Relaxed point defects in InScO6Sr4Se2Cu2 (P21/m)

Each is one defect in a periodic cell, named by the atoms that it adds and removes. Nearby atoms may have rearranged, and its site needn't be the most stable one. Unless it was free, the lattice is the bulk crystal's, which may come from another functional.

Sc in place of one O atom (Cu16In8O47Sc9Se16Sr32, charge -3), relaxed in r2SCAN:
128
Lattice="-11.6433 0 -0.0062 -5.8217 11.5784 -0.0031 0.0192 0 -15.7308" pbc="T T T"
Cu -7.303 0.088 -15.723
Cu -10.148 2.99 -15.723
Cu -4.37 2.974 -15.722
Cu -10.12 5.709 -15.721
Cu -4.307 5.74 -15.653
Cu -13.075 5.797 -15.729
Cu -7.327 5.92 -15.685
Cu -7.22 8.603 -15.721
Cu -12.966 8.692 -15.727
Cu -16.047 8.802 -15.687
Cu -15.943 11.505 -15.734
Cu -7.312 2.818 -15.644
Se -11.569 1.476 -14.375
Se -11.514 7.238 -14.316
Se -14.448 10.139 -14.272
Se -8.673 10.13 -14.341
Se -5.765 1.459 -14.247
Se -2.811 4.32 -14.227
Se -8.684 4.358 -14.217
Se -5.758 7.244 -14.215
Sr -14.376 7.204 -12.869
Sr -2.821 1.502 -12.75
Sr -5.783 4.305 -12.786
Sr -11.44 10.167 -12.815
Sr -5.715 10.187 -12.821
Sr -8.846 1.464 -12.704
Sr -11.563 4.172 -12.666
Sr -8.601 7.328 -12.695
O -7.245 11.57 -11.722
O -4.218 5.721 -11.516
O -10.075 5.781 -11.352
O -12.907 8.727 -11.388
O -13.054 11.57 -11.394
O -4.256 0.018 -11.324
O -15.761 8.623 -11.35
O -7.282 2.907 -11.229
O -12.995 5.776 -11.222
O -7.209 5.775 -11.151
O -7.077 8.767 -11.153
O -10.117 2.897 -11.088
O -4.347 2.97 -11.096
In -5.655 7.174 -11.063
O -15.921 11.474 -11.147
In -5.78 1.445 -10.988
O -13.06 2.875 -11.049
In -11.479 7.282 -10.968
O -9.922 8.748 -11.04
Sc -14.379 10.111 -11.015
Sc -2.817 4.348 -10.893
Sc -8.694 4.341 -10.846
Sc -8.493 10.34 -10.72
In -11.847 1.114 -10.236
Sr -8.602 1.422 -9.277
Sr -5.22 9.576 -9.324
Sr -11.504 4.511 -9.244
Sr -14.329 7.181 -9.216
Sr -11.562 10.211 -9.196
Sr -5.663 4.538 -9.13
Sr -8.668 7.23 -9.101
O -5.223 7.036 -8.962
O -14.319 9.993 -9.001
O -6.014 1.243 -8.891
Sr -3.377 1.758 -8.861
O -8.828 4.521 -8.884
O -2.958 4.571 -8.927
O -11.547 7.124 -8.873
O -9.187 10.753 -8.717
O -7.246 8.918 -7.968
Sc -7.264 10.924 -7.993
O -1.84 1.044 -7.021
O -8.757 1.561 -6.807
O -11.737 4.439 -6.816
O -6.21 4.723 -6.837
O -14.275 7.385 -6.793
O -11.743 9.949 -6.76
O -3.995 2.475 -6.694
Sr -11.331 1.873 -6.567
O -9.053 7.058 -6.611
Sr -6.085 1.404 -6.49
Sr -2.837 4.591 -6.504
Sr -11.662 7.143 -6.481
Sr -6.019 7.212 -6.547
Sr -14.299 10.04 -6.542
Sr -8.619 4.45 -6.445
Sr -9.164 9.598 -6.413
In -5.877 10.327 -5.362
Sc -2.855 1.446 -5.297
Sc -8.828 1.465 -4.791
In -5.655 4.19 -4.779
Sc -14.576 7.378 -4.825
O -4.441 0.214 -4.654
In -11.737 4.405 -4.667
O -1.747 3.016 -4.563
Sc -8.762 7.161 -4.616
O -7.362 8.691 -4.576
O -16.022 8.81 -4.606
In -11.68 10.18 -4.628
O -7.382 0.041 -4.513
O -10.31 2.899 -4.455
O -4.34 5.995 -4.534
O -10.268 0.108 -4.369
O -1.557 0.089 -4.374
O -7.475 2.883 -4.413
O -7.307 5.791 -4.358
O -13.151 5.921 -4.388
O -10.202 8.702 -4.323
O -13.168 8.751 -4.268
O -10.238 5.81 -4.244
Sr -5.834 7.358 -3.057
Sr -11.791 1.426 -2.96
Sr -14.742 10.198 -2.955
Sr -8.663 10.238 -2.977
Sr -5.928 1.535 -2.915
Sr -8.726 4.335 -2.874
Sr -3.013 4.487 -2.901
Sr -11.707 7.296 -2.824
Se -3.018 1.551 -1.499
Se -11.703 4.356 -1.457
Se -8.771 7.28 -1.457
Se -11.681 10.253 -1.478
Se -8.781 1.478 -1.448
Se -14.609 7.301 -1.351
Se -5.899 10.165 -1.389
Se -5.894 4.42 -1.31
Cu -10.182 8.828 -0.066
Cu -4.298 0.041 -0.01
Cu -1.549 0.164 -0.004
Cu -1.506 2.876 -0.012

Sc in place of one O atom (Cu16In8O47Sc9Se16Sr32, charge +2, atomic moments summing to 0.6 μB), loosely relaxed in r2SCAN:
128
Lattice="-11.6433 0 -0.0062 -5.8217 11.5784 -0.0031 0.0192 0 -15.7308" pbc="T T T"
Cu -10.046 8.761 -15.733
Cu -7.31 8.756 -15.731
Se -11.657 1.461 -14.29
Se -5.795 1.481 -14.293
Se -8.73 4.361 -14.337
Se -2.866 4.391 -14.291
Se -11.605 7.304 -14.315
Se -5.808 7.31 -14.286
Se -14.522 10.217 -14.262
Se -8.664 10.229 -14.183
Sr -5.836 4.401 -12.896
Sr -14.505 7.309 -12.892
Sr -8.709 7.294 -12.852
Sr -8.865 1.5 -12.753
Sr -2.853 1.566 -12.83
Sr -11.63 4.263 -12.778
Sr -11.59 10.211 -12.844
Sr -5.695 10.213 -12.825
O -4.37 3.017 -11.395
O -4.339 5.825 -11.417
O -7.306 3.002 -11.306
O -10.171 5.81 -11.338
O -7.329 5.885 -11.255
O -15.886 8.711 -11.32
O -13.022 8.808 -11.327
O -7.326 0.074 -11.226
O -4.285 0.063 -11.248
O -1.511 2.914 -11.185
O -10.163 2.958 -11.226
O -13.105 5.85 -11.221
O -10.082 8.75 -11.243
O -7.162 8.915 -11.223
In -5.835 1.511 -11.108
In -11.604 7.304 -11.071
In -5.796 7.277 -11.063
O -16.086 11.558 -11.06
Sc -8.743 4.405 -10.964
Sc -2.898 4.465 -11.029
Sc -14.486 10.175 -10.93
Sc -8.724 10.166 -10.833
O -1.609 0.106 -10.269
In -11.576 1.622 -10.177
Sr -3.371 2.034 -9.403
Sr -5.873 4.493 -9.263
Sr -5.389 9.788 -9.292
Sr -8.438 1.639 -9.25
Sr -11.529 4.671 -9.238
Sr -14.55 7.2 -9.219
Sr -8.784 7.226 -9.179
Sr -11.636 9.928 -9.181
O -5.835 1.735 -8.955
O -8.756 4.472 -8.965
O -3.112 4.467 -8.993
O -5.643 7.233 -8.912
O -11.499 7.265 -8.926
O -14.455 9.922 -8.932
O -8.9 9.909 -8.753
Sc -7.741 11.519 -8.295
O -6.206 10.998 -7.32
O -2.935 1.185 -7.068
O -11.655 4.437 -6.862
O -6.044 4.378 -6.867
O -8.621 1.607 -6.835
O -14.336 7.133 -6.788
O -11.664 9.894 -6.793
O -8.74 7.128 -6.726
Sr -5.872 1.534 -6.537
Sr -11.334 1.679 -6.5
Sr -8.661 4.365 -6.531
Sr -2.762 4.471 -6.516
Sr -5.888 6.964 -6.488
Sr -11.662 7.174 -6.49
Sr -14.285 10 -6.486
Sr -9.053 9.732 -6.281
In -5.807 10.052 -5.235
Sc -2.851 1.32 -5
Sc -8.679 1.416 -4.834
In -5.797 4.269 -4.76
Sc -14.538 7.198 -4.794
O -4.296 2.772 -4.705
O -1.447 2.786 -4.695
In -11.616 4.321 -4.731
Sc -8.714 7.122 -4.707
In -11.648 10.067 -4.653
O -15.973 11.549 -4.707
O -4.31 5.727 -4.565
O -10.141 2.827 -4.512
O -7.317 8.622 -4.528
O -4.33 8.604 -4.468
O -10.113 11.509 -4.547
O -7.273 11.501 -4.544
O -13.097 11.557 -4.547
O -7.242 2.803 -4.408
O -13.118 5.748 -4.409
O -10.142 5.737 -4.365
O -7.259 5.751 -4.396
O -13.132 8.619 -4.394
O -10.176 8.569 -4.405
Sr -11.639 1.303 -3.027
Sr -5.755 1.386 -2.95
Sr -2.898 4.252 -2.968
Sr -14.641 10.086 -2.963
Sr -8.701 4.265 -2.872
Sr -11.643 7.181 -2.85
Sr -5.797 7.266 -2.937
Sr -8.625 10.096 -2.917
Se -8.728 1.381 -1.518
Se -2.892 1.41 -1.491
Se -11.628 4.238 -1.496
Se -5.788 4.271 -1.457
Se -14.535 7.175 -1.411
Se -8.707 7.21 -1.407
Se -11.615 10.118 -1.44
Se -5.798 10.104 -1.413
Cu -10.216 0.049 -0.018
Cu -7.261 0.027 -0.014
Cu -4.351 0.004 -0.004
Cu -1.446 0.003 -0.009
Cu -10.142 2.815 -0.019
Cu -7.345 2.833 -0.01
Cu -4.272 2.889 -0.008
Cu -1.487 2.888 -0.019
Cu -12.97 5.709 -0.013
Cu -10.277 5.763 -0.007
Cu -7.188 5.785 -0.013
Cu -4.452 5.791 -0.01
Cu -15.901 8.697 -0.009
Cu -13.157 8.752 -0.014

Sc in place of one O atom (Cu16In8O47Sc9Se16Sr32, charge +4, atomic moments summing to 0.6 μB), loosely relaxed in r2SCAN:
128
Lattice="-11.6433 0 -0.0062 -5.8217 11.5784 -0.0031 0.0192 0 -15.7308" pbc="T T T"
Se -11.56 1.519 -14.38
Se -5.782 1.501 -14.287
Se -8.691 4.357 -14.261
Se -2.872 4.419 -14.294
Se -11.552 7.293 -14.338
Se -5.806 7.274 -14.304
Se -14.446 10.186 -14.309
Se -8.638 10.224 -14.285
Sr -2.939 1.598 -12.972
Sr -5.642 10.104 -13.01
Sr -14.47 7.279 -12.895
Sr -11.478 10.189 -12.863
Sr -8.692 1.487 -12.818
Sr -11.636 4.368 -12.842
Sr -5.841 4.412 -12.847
Sr -8.676 7.303 -12.84
O -10.156 5.803 -11.414
O -4.345 5.839 -11.384
O -15.831 8.724 -11.366
O -12.941 8.768 -11.393
O -7.163 0.004 -11.334
In -11.746 1.335 -11.265
O -4.394 3.028 -11.323
O -4.031 0.159 -11.206
O -7.323 2.949 -11.171
O -1.547 2.919 -11.173
O -13.084 5.826 -11.229
O -7.324 5.897 -11.186
O -9.982 8.79 -11.18
O -7.043 9.053 -11.203
O -10.042 0.012 -11.074
In -5.763 1.488 -11.02
O -10.264 2.895 -11.048
Sc -2.921 4.461 -11.008
In -11.556 7.295 -11.029
In -5.782 7.321 -11.035
Sc -14.376 10.129 -11.022
Sc -8.766 4.382 -10.924
Sc -8.639 10.192 -10.747
O -1.094 0.38 -9.541
Sr -3.21 1.923 -9.35
Sr -5.269 9.887 -9.372
Sr -8.518 1.459 -9.32
Sr -11.578 4.534 -9.305
Sr -5.814 4.552 -9.284
Sr -14.52 7.194 -9.232
Sr -8.857 7.183 -9.145
Sr -11.645 10.071 -9.148
O -3.087 4.436 -8.987
O -8.886 4.569 -8.964
O -14.363 10.007 -8.991
O -5.803 1.377 -8.89
O -11.49 7.179 -8.92
O -5.557 7.333 -8.911
O -8.884 9.966 -8.705
Sc -7.575 11.269 -7.909
O -2.58 1.239 -6.967
O -5.978 10.503 -7.029
O -8.829 1.503 -6.872
O -11.738 4.178 -6.904
O -6.123 4.54 -6.936
O -14.311 7.111 -6.829
O -11.723 9.892 -6.754
O -8.804 7.175 -6.709
Sr -8.712 4.376 -6.57
Sr -5.942 1.389 -6.479
Sr -2.779 4.444 -6.541
Sr -5.955 7.102 -6.524
Sr -11.727 7.179 -6.512
Sr -14.393 10.049 -6.5
Sr -11.448 1.645 -6.343
Sr -9.237 9.667 -6.248
Sc -2.883 1.369 -4.922
In -5.841 4.31 -4.867
Sc -14.586 7.203 -4.863
In -5.883 10.137 -4.884
Sc -8.748 1.432 -4.849
O -4.364 2.789 -4.811
In -11.668 4.321 -4.754
O -4.443 8.624 -4.798
Sc -8.761 7.122 -4.695
O -7.321 0.014 -4.571
O -7.378 8.68 -4.582
In -11.728 10.066 -4.593
O -10.165 11.52 -4.607
O -16.012 11.566 -4.56
O -10.211 2.815 -4.487
O -7.3 2.835 -4.527
O -1.506 2.826 -4.532
O -10.178 5.722 -4.453
O -13.141 5.782 -4.473
O -4.351 5.752 -4.547
O -1.48 0.012 -4.402
O -7.289 5.784 -4.393
O -10.25 8.559 -4.361
O -13.244 8.652 -4.38
Sr -5.819 1.442 -2.968
Sr -2.941 4.301 -2.974
Sr -5.832 7.22 -2.954
Sr -11.669 1.405 -2.874
Sr -8.729 4.276 -2.917
Sr -11.704 7.17 -2.864
Sr -14.646 10.123 -2.928
Sr -8.718 10.121 -2.868
Se -8.713 1.423 -1.51
Se -2.956 1.443 -1.471
Se -11.656 4.297 -1.472
Se -5.829 4.31 -1.479
Se -14.597 7.189 -1.471
Se -8.743 7.206 -1.461
Se -11.674 10.128 -1.472
Se -5.815 10.098 -1.435
Cu -1.557 2.929 -0.063
Cu -10.065 2.951 -0.075
Cu -7.22 0.083 -0.016
Cu -1.404 0.077 -0.015
Cu -7.311 2.894 -0.018
Cu -4.351 2.97 -0.011
Cu -10.197 5.716 -0.012
Cu -13.017 5.79 -0.015
Cu -7.273 5.794 -0.019
Cu -4.443 5.781 -0.02
Cu -13.14 8.608 -0.024
Cu -15.909 8.697 -0.018
Cu -7.327 8.67 -0.017
Cu -10.09 8.77 -0.016
Cu -15.952 11.567 -0.033
Cu -10.222 11.565 -0.025

Sc in place of one O atom (Cu16In8O47Sc9Se16Sr32, charge -2, atomic moments summing to 0.6 μB), loosely relaxed in r2SCAN:
128
Lattice="-11.6433 0 -0.0062 -5.8217 11.5784 -0.0031 0.0192 0 -15.7308" pbc="T T T"
Cu -4.243 0.007 -15.724
Cu -7.316 0.087 -15.722
Cu -1.525 0.16 -15.73
Cu -10.193 2.983 -15.731
Cu -4.379 2.972 -15.721
Cu -10.119 5.709 -15.721
Cu -13.083 5.794 -15.731
Cu -7.33 5.91 -15.687
Cu -7.215 8.604 -15.724
Cu -12.979 8.687 -15.724
Cu -4.422 8.796 -15.658
Cu -15.943 11.509 -15.731
Cu -7.308 2.817 -15.647
Cu -4.301 5.732 -15.65
Se -11.575 1.461 -14.338
Se -11.522 7.232 -14.308
Se -14.464 10.133 -14.26
Se -8.645 10.122 -14.287
Se -5.765 1.453 -14.249
Se -8.697 4.337 -14.214
Se -2.814 4.312 -14.225
Se -5.772 7.235 -14.203
Sr -14.399 7.201 -12.872
Sr -11.49 10.155 -12.856
Sr -5.794 4.29 -12.785
Sr -5.741 10.201 -12.778
Sr -8.82 1.457 -12.72
Sr -2.796 1.486 -12.728
Sr -11.575 4.196 -12.688
Sr -8.62 7.286 -12.708
O -1.41 0.013 -11.515
O -4.24 5.71 -11.506
O -12.924 8.727 -11.376
O -13.057 11.568 -11.383
O -10.106 11.56 -11.393
O -10.097 5.754 -11.341
O -15.781 8.623 -11.337
O -7.292 2.892 -11.198
O -13.018 5.786 -11.228
O -15.914 11.485 -11.161
O -13.049 2.901 -11.089
O -4.335 2.945 -11.093
O -7.232 5.757 -11.141
In -5.68 7.163 -11.078
O -9.948 8.721 -11.062
O -7.108 8.756 -11.132
In -5.774 1.433 -10.998
O -10.15 2.849 -11.045
In -11.497 7.272 -10.984
Sc -14.385 10.11 -11.03
Sc -2.824 4.35 -10.907
Sc -8.71 4.325 -10.83
Sc -8.588 10.29 -10.78
In -11.721 1.261 -10.309
Sr -8.552 1.365 -9.268
Sr -5.192 9.54 -9.316
Sr -11.524 4.565 -9.226
Sr -14.332 7.163 -9.22
Sr -11.576 10.196 -9.198
Sr -5.671 4.539 -9.135
Sr -8.649 7.23 -9.096
O -5.241 7.036 -8.968
O -14.335 10.031 -9.002
O -5.988 1.225 -8.891
Sr -3.368 1.777 -8.862
O -8.852 4.538 -8.878
O -2.945 4.559 -8.933
O -11.561 7.137 -8.884
O -9.112 10.769 -8.823
Sc -7.217 10.931 -8.036
O -7.226 8.949 -7.947
O -1.862 0.984 -7.023
O -8.798 1.543 -6.825
O -11.736 4.431 -6.82
O -6.221 4.701 -6.841
O -14.274 7.395 -6.799
O -11.701 9.923 -6.774
O -3.973 2.482 -6.704
Sr -11.359 1.881 -6.554
O -9.045 7.089 -6.62
Sr -6.085 1.454 -6.484
Sr -2.836 4.603 -6.502
Sr -11.653 7.177 -6.484
Sr -6.017 7.196 -6.535
Sr -14.277 10.039 -6.531
Sr -8.635 4.459 -6.441
Sr -9.13 9.65 -6.396
In -5.845 10.325 -5.351
Sc -2.862 1.449 -5.293
Sc -8.836 1.463 -4.8
In -5.658 4.199 -4.773
Sc -14.569 7.381 -4.825
O -4.448 0.233 -4.661
In -11.732 4.417 -4.669
O -1.733 3.011 -4.581
O -4.341 6.001 -4.555
Sc -8.756 7.178 -4.627
O -7.34 8.705 -4.604
O -16.006 8.818 -4.6
In -11.667 10.189 -4.637
O -7.379 0.041 -4.539
O -10.314 2.901 -4.466
O -10.266 0.109 -4.352
O -1.554 0.079 -4.403
O -7.481 2.881 -4.432
O -7.304 5.802 -4.368
O -13.151 5.922 -4.387
O -10.231 5.825 -4.259
O -10.178 8.726 -4.322
O -13.15 8.755 -4.284
Sr -5.829 7.363 -3.055
Sr -11.795 1.428 -2.963
Sr -8.65 10.242 -2.968
Sr -5.935 1.539 -2.912
Sr -8.723 4.341 -2.882
Sr -3.007 4.487 -2.903
Sr -14.725 10.199 -2.947
Sr -11.698 7.307 -2.827
Se -3.013 1.548 -1.479
Se -11.702 4.363 -1.462
Se -11.668 10.254 -1.453
Se -8.79 1.483 -1.443
Se -8.775 7.288 -1.441
Se -5.896 10.172 -1.384
Se -5.895 4.423 -1.312
Se -14.612 7.305 -1.345
Cu -1.476 2.878 -0.002
Cu -10.178 8.833 -0.017

Sc in place of one Se atom (Cu16In8O48Sc9Se15Sr32, charge +1), loosely relaxed in r2SCAN:
128
Lattice="-11.6433 0 -0.0062 -5.8217 11.5784 -0.0031 0.0192 0 -15.7308" pbc="T T T"
Cu -10.366 2.644 -15.631
Cu -10.288 0.202 -15.534
Cu -1.081 0.289 -15.48
Cu -12.806 2.704 -15.45
Se -5.599 1.457 -14.457
Se -8.677 4.328 -14.454
Se -11.635 7.319 -14.377
Se -14.534 10.129 -14.374
Se -5.741 7.113 -14.339
Se -8.588 10.163 -14.324
Se -2.758 4.253 -14.248
Sr -8.161 1.435 -13.085
Sr -11.616 4.612 -12.971
Sr -5.838 9.867 -12.96
Sc -11.042 1.485 -12.942
Sr -8.739 7.214 -12.865
Sr -11.629 10.085 -12.868
Sr -2.991 1.369 -12.803
Sr -5.671 4.327 -12.796
Sr -14.548 7.153 -12.767
O -9.981 2.875 -12.138
O -10.197 0.041 -11.976
O -10.205 8.653 -11.391
O -10.232 11.493 -11.369
O -7.179 2.918 -11.314
O -10.19 5.72 -11.335
O -7.332 5.732 -11.317
O -4.347 5.766 -11.328
O -7.339 8.699 -11.329
O -4.405 8.744 -11.288
O -13.113 11.566 -11.342
O -13.194 8.684 -11.215
O -4.168 2.838 -11.103
Sc -8.729 4.28 -11.114
O -13.087 5.634 -11.136
Sc -14.6 10.196 -11.092
In -5.862 7.221 -10.997
O -1.629 0.052 -10.924
In -5.785 1.434 -10.882
In -11.678 7.234 -10.933
Sc -8.793 10.086 -10.93
In -12.232 1.915 -10.521
Sc -2.963 4.387 -10.446
Sr -5.771 10.286 -9.275
Sr -8.746 1.41 -9.186
O -1.805 3.118 -9.23
Sr -5.98 4.575 -9.159
Sr -8.76 7.347 -9.209
Sr -14.833 7.421 -9.162
Sr -11.709 10.098 -9.209
Sr -3.27 1.096 -9.068
O -8.912 4.132 -9.127
Sr -11.403 4.658 -9.123
O -14.739 10.309 -9.107
O -11.153 1.141 -8.918
O -11.391 7.21 -8.861
O -5.949 7.246 -8.909
O -9.025 9.997 -8.944
O -5.787 1.12 -8.829
O -3.613 5.065 -8.721
O -6.269 4.033 -6.908
O -11.588 4.153 -6.857
O -6.034 10.031 -6.907
O -2.735 1.336 -6.778
O -8.63 1.507 -6.762
Sr -2.604 4.036 -6.836
O -8.604 7.243 -6.815
O -14.361 7.685 -6.85
O -11.887 10.044 -6.845
Sr -11.623 1.482 -6.593
Sr -8.742 4.224 -6.579
Sr -14.483 10.196 -6.582
Sr -5.991 1.482 -6.473
Sr -11.727 7.43 -6.499
Sr -5.956 7.364 -6.529
Sr -8.667 10.058 -6.493
In -5.826 4.333 -4.893
Sc -14.557 7.279 -4.932
Sc -2.887 1.408 -4.816
Sc -8.725 1.461 -4.773
In -11.618 4.341 -4.78
Sc -8.731 7.198 -4.836
In -5.823 10.142 -4.817
O -4.375 5.847 -4.692
In -11.662 10.138 -4.749
O -4.333 2.861 -4.585
O -13.109 5.832 -4.618
O -10.168 8.655 -4.576
O -10.17 0.027 -4.545
O -4.334 0.001 -4.482
O -1.453 2.856 -4.469
O -7.286 5.799 -4.463
O -15.995 8.685 -4.472
O -7.301 8.655 -4.468
O -7.298 0.037 -4.417
O -1.465 -0.001 -4.375
O -10.142 2.879 -4.416
O -10.16 5.8 -4.44
O -7.279 2.857 -4.349
O -13.124 8.659 -4.346
Sr -2.909 4.353 -3.095
Sr -11.646 7.216 -2.962
Sr -5.802 7.233 -2.994
Sr -11.636 1.447 -2.927
Sr -5.777 1.464 -2.924
Sr -8.703 4.331 -2.915
Sr -14.577 10.129 -2.937
Sr -8.701 10.122 -2.931
Se -5.719 4.4 -1.541
Se -14.542 7.182 -1.541
Se -8.702 7.259 -1.532
Se -11.6 10.064 -1.507
Se -11.641 4.319 -1.356
Se -8.695 1.436 -1.323
Se -2.809 1.436 -1.348
Se -5.787 10.16 -1.306
Cu -7.106 2.992 -0.101
Cu -4.242 3.059 -0.112
Cu -7.283 5.776 -0.097
Cu -10.144 5.87 -0.094
Cu -4.318 8.568 -0.078
Cu -13.204 8.69 -0.09
Cu -10.068 8.702 -0.059
Cu -10.102 11.416 -0.098
Cu -12.979 11.485 -0.1
Cu -4.209 5.712 -0.017
Cu -13.154 5.823 -0.044
Cu -7.247 8.563 -0.03

Sc in place of one Se atom (Cu16In8O48Sc9Se15Sr32, charge +3), loosely relaxed in r2SCAN:
128
Lattice="-11.6433 0 -0.0062 -5.8217 11.5784 -0.0031 0.0192 0 -15.7308" pbc="T T T"
Cu -10.401 0.296 -15.571
Cu -10.322 2.742 -15.577
Cu -1.181 0.269 -15.472
Cu -12.787 2.703 -15.54
Se -5.772 1.434 -14.442
Se -8.756 4.368 -14.388
Se -2.772 4.303 -14.294
Se -5.779 7.102 -14.323
Se -11.634 7.431 -14.339
Se -14.616 10.178 -14.268
Se -8.596 10.197 -14.278
Sc -11.371 1.752 -13.144
Sr -3.158 1.389 -12.966
Sr -8.379 1.459 -13.003
Sr -11.582 4.734 -13.002
Sr -5.849 9.842 -12.986
Sr -5.776 4.317 -12.856
Sr -14.547 7.24 -12.826
Sr -8.712 7.279 -12.799
Sr -11.624 10.146 -12.791
O -10.653 0.245 -11.987
O -10.184 2.888 -11.952
O -12.861 2.517 -11.937
O -10.201 8.721 -11.363
O -7.385 0.016 -11.259
O -4.27 2.843 -11.331
O -7.261 2.905 -11.348
O -13.063 5.723 -11.302
O -7.288 5.714 -11.297
O -10.15 5.774 -11.279
O -4.391 8.721 -11.33
O -4.26 5.708 -11.216
O -7.304 8.706 -11.201
O -10.173 11.531 -11.182
Sc -8.757 4.292 -11.066
O -13.21 8.709 -11.051
Sc -2.846 4.262 -11.044
In -5.821 7.17 -10.972
Sc -14.611 10.145 -10.976
In -5.832 1.429 -10.915
In -11.641 7.259 -10.948
Sc -8.761 10.08 -10.705
In -11.734 1.353 -10.49
O -7.369 11.534 -10.2
Sr -5.959 4.316 -9.22
Sr -14.606 7.071 -9.248
Sr -8.858 7.153 -9.152
Sr -11.613 9.946 -9.152
Sr -8.594 1.517 -9.07
Sr -3.231 1.525 -9.103
O -2.624 4.074 -9.087
O -8.726 4.235 -9.071
Sr -11.54 4.486 -9.105
Sr -5.8 9.79 -9.125
O -14.968 10.437 -9.066
O -11.519 7.219 -8.863
O -5.625 7.209 -8.883
O -5.797 1.694 -8.848
O -11.038 2.039 -8.768
O -9.146 9.681 -8.817
O -6.01 4.413 -6.855
O -14.394 6.988 -6.873
O -12.021 10.403 -6.901
O -6.041 10.396 -6.886
O -2.745 1.352 -6.795
O -11.752 4.541 -6.798
O -8.537 6.911 -6.802
O -8.543 1.388 -6.713
Sr -14.541 10.307 -6.568
Sr -11.667 1.416 -6.497
Sr -8.658 4.327 -6.531
Sr -2.728 4.339 -6.538
Sr -5.892 7.017 -6.495
Sr -11.71 7.135 -6.467
Sr -8.64 10.194 -6.502
Sr -5.925 1.422 -6.446
Sc -14.553 7.222 -4.901
Sc -8.72 7.2 -4.851
Sc -2.895 1.438 -4.818
In -11.675 10.139 -4.844
In -5.833 10.132 -4.824
Sc -8.716 1.451 -4.734
In -5.808 4.318 -4.749
In -11.62 4.35 -4.719
O -10.175 8.664 -4.722
O -4.353 8.659 -4.62
O -10.168 0.011 -4.499
O -4.34 0.002 -4.513
O -10.159 2.873 -4.468
O -4.326 2.856 -4.501
O -1.459 2.871 -4.477
O -4.337 5.805 -4.516
O -13.129 8.649 -4.513
O -7.307 8.663 -4.51
O -1.473 0.022 -4.354
O -7.28 2.86 -4.394
O -13.123 5.814 -4.4
O -10.16 5.822 -4.394
O -7.28 5.804 -4.375
O -7.302 0.022 -4.323
Sr -11.654 7.259 -2.96
Sr -5.805 7.26 -2.967
Sr -14.58 10.111 -2.962
Sr -8.726 10.14 -2.96
Sr -11.647 1.435 -2.909
Sr -5.787 1.426 -2.894
Sr -8.727 4.348 -2.906
Sr -2.893 4.339 -2.942
Se -5.788 4.404 -1.494
Se -14.564 7.246 -1.503
Se -8.718 7.297 -1.514
Se -11.629 10.07 -1.481
Se -8.743 1.439 -1.325
Se -2.856 1.457 -1.29
Se -11.646 4.353 -1.326
Se -5.798 10.172 -1.283
Cu -7.229 3.016 -0.095
Cu -4.344 3.045 -0.087
Cu -7.358 5.784 -0.091
Cu -10.173 5.952 -0.098
Cu -13.113 11.42 -0.09
Cu -10.182 11.425 -0.086
Cu -4.212 5.718 -0.013
Cu -13.091 5.95 -0.03
Cu -7.262 8.596 -0.023
Cu -4.331 8.601 -0.019
Cu -13.254 8.765 -0.019
Cu -10.039 8.758 -0.015
